Relaxed structures: Pnma SrH2(100) on Pnnm FeP2(010)

3 cells of SrH2(100) on 6 of FeP2(010), with [01-1] along [001]; the film is strained by −1.0% and −3.5% in the plane and +1.2% along its normal. The learned potential PET-MAD placed the film on the substrate, for up to three pairs of terminations. DFT then relaxed up to 6 Å on each side of the interface, with the rest of the substrate held and the rest of the film rigid, and the same atoms of each slab alone.

The interface (48 Fe, 72 H, 96 P and 36 Sr atoms), relaxed in r2SCAN+rVV10:
252
Lattice="-8.1323 0 0 -2.7108 -9.8365 0 0 0 53.76" pbc="T T F"
P -8.131 -5.731 6.614
P -5.42 -5.731 6.614
P -2.709 -5.731 6.614
P -8.131 -0.813 6.614
P -5.42 -0.813 6.614
P -2.709 -0.813 6.614
Fe -9.489 -7.296 7.448
Fe -6.778 -7.296 7.448
Fe -4.067 -7.296 7.448
Fe -6.778 -2.378 7.448
Fe -4.067 -2.378 7.448
Fe -1.356 -2.378 7.448
P -8.132 -8.938 8.06
P -5.421 -8.938 8.06
P -2.71 -8.938 8.06
P -8.132 -4.019 8.06
P -5.421 -4.019 8.06
P -2.71 -4.019 8.06
P -9.488 -6.527 9.431
P -6.777 -6.527 9.431
P -4.066 -6.527 9.431
P -6.777 -1.609 9.431
P -4.066 -1.609 9.431
P -1.356 -1.609 9.431
Fe -8.132 -9.831 10.146
Fe -5.421 -9.831 10.146
Fe -2.71 -9.831 10.146
Fe -8.132 -4.913 10.146
Fe -5.421 -4.913 10.146
Fe -2.71 -4.913 10.146
P -9.487 -8.23 10.875
P -6.776 -8.23 10.875
P -4.065 -8.23 10.875
P -6.776 -3.312 10.875
P -4.065 -3.312 10.875
P -1.354 -3.312 10.875
P -8.132 -5.758 12.202
P -5.422 -5.758 12.202
P -2.711 -5.758 12.202
P -8.132 -0.84 12.202
P -5.422 -0.84 12.202
P -2.711 -0.84 12.202
Fe -9.488 -7.377 12.936
Fe -6.777 -7.377 12.936
Fe -4.066 -7.377 12.936
Fe -6.777 -2.459 12.936
Fe -4.066 -2.459 12.936
Fe -1.355 -2.459 12.936
P -8.132 -8.996 13.671
P -5.421 -8.996 13.671
P -2.711 -8.996 13.671
P -8.132 -4.078 13.671
P -5.422 -4.078 13.671
P -2.711 -4.078 13.671
P -9.488 -6.537 15.012
P -6.777 -6.537 15.012
P -4.066 -6.537 15.012
P -6.777 -1.619 15.012
P -4.066 -1.619 15.012
P -1.355 -1.619 15.012
Fe -8.132 -4.918 15.747
Fe -5.421 -4.918 15.747
Fe -2.711 -4.918 15.747
Fe -5.422 0 15.747
Fe -2.711 0 15.747
Fe 0 0 15.747
P -9.488 -8.217 16.482
P -6.777 -8.217 16.482
P -4.066 -8.217 16.482
P -6.777 -3.299 16.482
P -4.066 -3.299 16.482
P -1.355 -3.299 16.482
P -8.132 -5.758 17.823
P -5.422 -5.758 17.823
P -2.711 -5.758 17.823
P -8.132 -0.84 17.823
P -5.422 -0.84 17.823
P -2.711 -0.84 17.823
Fe -9.488 -7.377 18.558
Fe -6.777 -7.377 18.558
Fe -4.066 -7.377 18.558
Fe -6.777 -2.459 18.558
Fe -4.066 -2.459 18.558
Fe -1.355 -2.459 18.558
P -8.132 -8.996 19.292
P -5.421 -8.996 19.292
P -2.711 -8.996 19.292
P -8.132 -4.078 19.292
P -5.422 -4.078 19.292
P -2.711 -4.078 19.292
P -9.488 -6.537 20.633
P -6.777 -6.537 20.633
P -4.066 -6.537 20.633
P -6.777 -1.619 20.633
P -4.066 -1.619 20.633
P -1.355 -1.619 20.633
Fe -8.132 -4.918 21.368
Fe -5.421 -4.918 21.368
Fe -2.711 -4.918 21.368
Fe -5.422 0 21.368
Fe -2.711 0 21.368
Fe 0 0 21.368
P -9.488 -8.217 22.103
P -6.777 -8.217 22.103
P -4.066 -8.217 22.103
P -6.777 -3.299 22.103
P -4.066 -3.299 22.103
P -1.355 -3.299 22.103
P -8.123 -5.781 23.426
P -2.712 -5.766 23.442
P -8.134 -0.863 23.423
P -2.712 -0.864 23.426
P -5.423 -5.755 23.465
P -5.413 -0.851 23.452
Fe -9.479 -7.385 24.184
Fe -6.774 -7.382 24.191
Fe -4.068 -7.369 24.188
Fe -6.768 -2.46 24.181
Fe -4.069 -2.478 24.191
Fe -1.358 -2.471 24.152
P -8.109 -9.003 24.927
P -5.422 -9.001 24.876
P -2.717 -8.995 24.864
P -8.123 -4.083 24.869
P -2.714 -4.087 24.915
P -5.417 -4.077 24.957
P -9.482 -6.483 26.226
P -1.358 -1.62 26.184
P -6.744 -6.537 26.298
P -4.073 -6.52 26.32
P -4.058 -1.651 26.297
P -6.778 -1.61 26.255
Fe -5.391 -9.822 26.851
Fe -2.771 -9.803 26.853
Fe -8.117 -4.886 26.855
Fe -2.666 -4.906 27
Fe -5.411 -0.01 27.04
Fe -5.44 -4.874 27.062
P -9.503 -8.277 27.485
P -1.291 -3.253 27.645
P -4.097 -8.283 27.739
P -6.861 -3.26 27.714
P -6.714 -8.243 27.76
P -3.984 -3.285 27.805
H -2.559 -5.43 28.509
H -5.441 -0.643 28.527
H -5.519 -5.422 28.667
H -9.623 -7.75 28.843
Sr -3.812 -6.736 30.219
Sr -7.581 -0.295 30.189
Sr -3.467 -0.151 30.228
Sr -7.783 -6.652 30.258
Sr -5.686 -3.364 30.389
Sr -1.808 -3.497 30.466
H -4.126 -8.993 30.678
H -8.242 -8.92 30.795
H -7.811 -2.532 30.756
H -1.738 -5.783 30.912
H -3.717 -2.329 31.002
H -5.793 -7.357 31.505
H -7.218 -4.722 31.625
H -1.406 -1.287 31.806
H -4.139 -4.806 31.853
H -2.345 -8.117 32.046
H -5.997 -1.433 32.007
H -3.639 -0.185 32.648
H -8.087 -6.856 32.675
H -1.778 -3.647 32.831
Sr -8.394 -9.092 33.3
Sr -4.293 -9.119 33.349
Sr -2.001 -5.88 33.361
Sr -7.905 -2.56 33.379
Sr -3.775 -2.463 33.368
Sr -6.105 -5.853 33.501
H -4.03 -6.851 34.036
H -5.801 -3.555 33.993
H -7.67 -0.303 34.057
H -6.516 -8.134 34.8
H -8.324 -4.856 34.8
H -1.999 -1.577 34.8
H -9.649 -7.649 35.153
H -3.324 -4.37 35.153
H -5.131 -1.091 35.153
H -4.014 -8.95 35.88
H -5.822 -5.671 35.88
H -7.629 -2.392 35.88
Sr -3.759 -6.687 36.5
Sr -5.566 -3.408 36.5
Sr -7.373 -0.129 36.5
Sr -7.826 -6.687 36.648
Sr -1.501 -3.409 36.648
Sr -3.308 -0.13 36.648
H -8.081 -8.951 37.268
H -1.756 -5.672 37.268
H -3.563 -2.393 37.268
H -5.585 -7.649 37.995
H -7.392 -4.37 37.995
H -1.067 -1.091 37.995
H -2.448 -8.136 38.35
H -4.255 -4.857 38.35
H -6.062 -1.579 38.35
H -8.086 -6.836 39.076
H -1.761 -3.557 39.076
H -3.568 -0.278 39.076
Sr -8.339 -9.099 39.696
Sr -2.014 -5.82 39.696
Sr -3.821 -2.542 39.696
Sr -4.274 -9.1 39.845
Sr -6.081 -5.821 39.845
Sr -7.889 -2.542 39.845
H -4.019 -6.837 40.464
H -5.826 -3.558 40.464
H -7.633 -0.279 40.464
H -6.516 -8.134 41.192
H -8.324 -4.856 41.192
H -1.999 -1.577 41.192
H -9.649 -7.649 41.545
H -3.324 -4.37 41.545
H -5.131 -1.091 41.545
H -4.012 -8.937 42.249
H -5.819 -5.658 42.249
H -7.626 -2.379 42.249
Sr -3.78 -6.68 42.913
Sr -5.588 -3.401 42.913
Sr -7.395 -0.122 42.913
Sr -7.815 -6.673 43.032
Sr -1.49 -3.394 43.032
Sr -3.297 -0.116 43.032
H -8.092 -8.953 43.62
H -1.767 -5.675 43.62
H -3.574 -2.396 43.62
H -5.612 -7.657 44.387
H -7.419 -4.378 44.387
H -1.094 -1.099 44.387
H -2.482 -8.131 44.787
H -4.289 -4.852 44.787
H -6.096 -1.573 44.787
H -8.138 -6.879 45.402
H -1.812 -3.6 45.402
H -3.62 -0.322 45.402
Sr -8.318 -9.104 46.02
Sr -1.993 -5.825 46.02
Sr -3.8 -2.546 46.02
Sr -4.364 -9.133 46.388
Sr -6.171 -5.854 46.388
Sr -7.979 -2.575 46.388
H -3.937 -6.771 47.027
H -5.744 -3.492 47.027
H -7.551 -0.213 47.027
H -6.479 -8.149 47.258
H -8.286 -4.87 47.258
H -1.961 -1.591 47.258

The strained slab of Pnma SrH2(100) alone (72 H and 36 Sr atoms), relaxed in r2SCAN+rVV10:
108
Lattice="-8.1323 0 0 -2.7108 -9.8365 0 0 0 32" pbc="T T F"
H -9.66 -7.68 6.911
H -3.335 -4.401 6.91
H -5.143 -1.122 6.912
H -4.077 -9.064 7.141
H -5.885 -5.785 7.141
H -7.692 -2.506 7.142
Sr -3.654 -6.701 7.796
Sr -5.461 -3.422 7.796
Sr -7.268 -0.143 7.797
Sr -7.829 -6.723 8.168
Sr -1.504 -3.445 8.168
Sr -3.311 -0.166 8.168
H -8.012 -8.952 8.763
H -1.687 -5.673 8.763
H -3.494 -2.394 8.763
H -5.545 -7.694 9.383
H -7.351 -4.416 9.382
H -1.026 -1.137 9.383
H -2.397 -8.166 9.781
H -4.204 -4.887 9.781
H -6.012 -1.609 9.781
H -8.053 -6.872 10.55
H -1.728 -3.594 10.55
H -3.535 -0.315 10.55
Sr -8.329 -9.15 11.153
Sr -2.004 -5.871 11.153
Sr -3.811 -2.592 11.153
Sr -4.232 -9.147 11.28
Sr -6.04 -5.868 11.28
Sr -7.846 -2.589 11.28
H -3.997 -6.889 11.914
H -5.804 -3.61 11.914
H -7.612 -0.331 11.914
H -6.495 -8.177 12.632
H -8.302 -4.899 12.632
H -1.977 -1.62 12.632
H -9.628 -7.691 12.985
H -3.303 -4.413 12.985
H -5.11 -1.134 12.985
H -3.993 -8.993 13.712
H -5.8 -5.714 13.712
H -7.607 -2.435 13.712
Sr -3.737 -6.73 14.332
Sr -5.545 -3.451 14.332
Sr -7.352 -0.172 14.332
Sr -7.805 -6.73 14.48
Sr -1.48 -3.451 14.48
Sr -3.287 -0.172 14.48
H -8.059 -8.994 15.1
H -1.734 -5.715 15.1
H -3.542 -2.436 15.1
H -5.564 -7.692 15.827
H -7.371 -4.413 15.827
H -1.046 -1.134 15.827
H -2.427 -8.179 16.182
H -4.234 -4.9 16.182
H -6.041 -1.621 16.182
H -8.064 -6.879 16.908
H -1.739 -3.6 16.908
H -3.546 -0.321 16.908
Sr -8.318 -9.142 17.528
Sr -1.992 -5.863 17.528
Sr -3.8 -2.584 17.528
Sr -4.253 -9.142 17.677
Sr -6.06 -5.864 17.677
Sr -7.867 -2.585 17.677
H -3.998 -6.88 18.296
H -5.805 -3.601 18.296
H -7.612 -0.322 18.296
H -6.495 -8.177 19.024
H -8.302 -4.899 19.024
H -1.977 -1.62 19.024
H -9.628 -7.691 19.377
H -3.303 -4.413 19.377
H -5.11 -1.134 19.377
H -3.991 -8.98 20.081
H -5.798 -5.701 20.081
H -7.605 -2.422 20.081
Sr -3.759 -6.723 20.745
Sr -5.566 -3.444 20.745
Sr -7.373 -0.165 20.745
Sr -7.793 -6.716 20.864
Sr -1.468 -3.437 20.864
Sr -3.275 -0.159 20.864
H -8.071 -8.996 21.452
H -1.746 -5.717 21.452
H -3.553 -2.439 21.452
H -5.59 -7.7 22.218
H -7.398 -4.421 22.218
H -1.073 -1.142 22.218
H -2.461 -8.174 22.619
H -4.268 -4.895 22.619
H -6.075 -1.616 22.619
H -8.116 -6.922 23.234
H -1.791 -3.643 23.234
H -3.598 -0.365 23.234
Sr -8.296 -9.146 23.852
Sr -1.971 -5.867 23.852
Sr -3.778 -2.589 23.852
Sr -4.343 -9.176 24.22
Sr -6.15 -5.897 24.22
Sr -7.957 -2.618 24.22
H -3.915 -6.814 24.859
H -5.722 -3.535 24.859
H -7.53 -0.256 24.859
H -6.457 -8.192 25.09
H -8.264 -4.913 25.09
H -1.939 -1.634 25.09
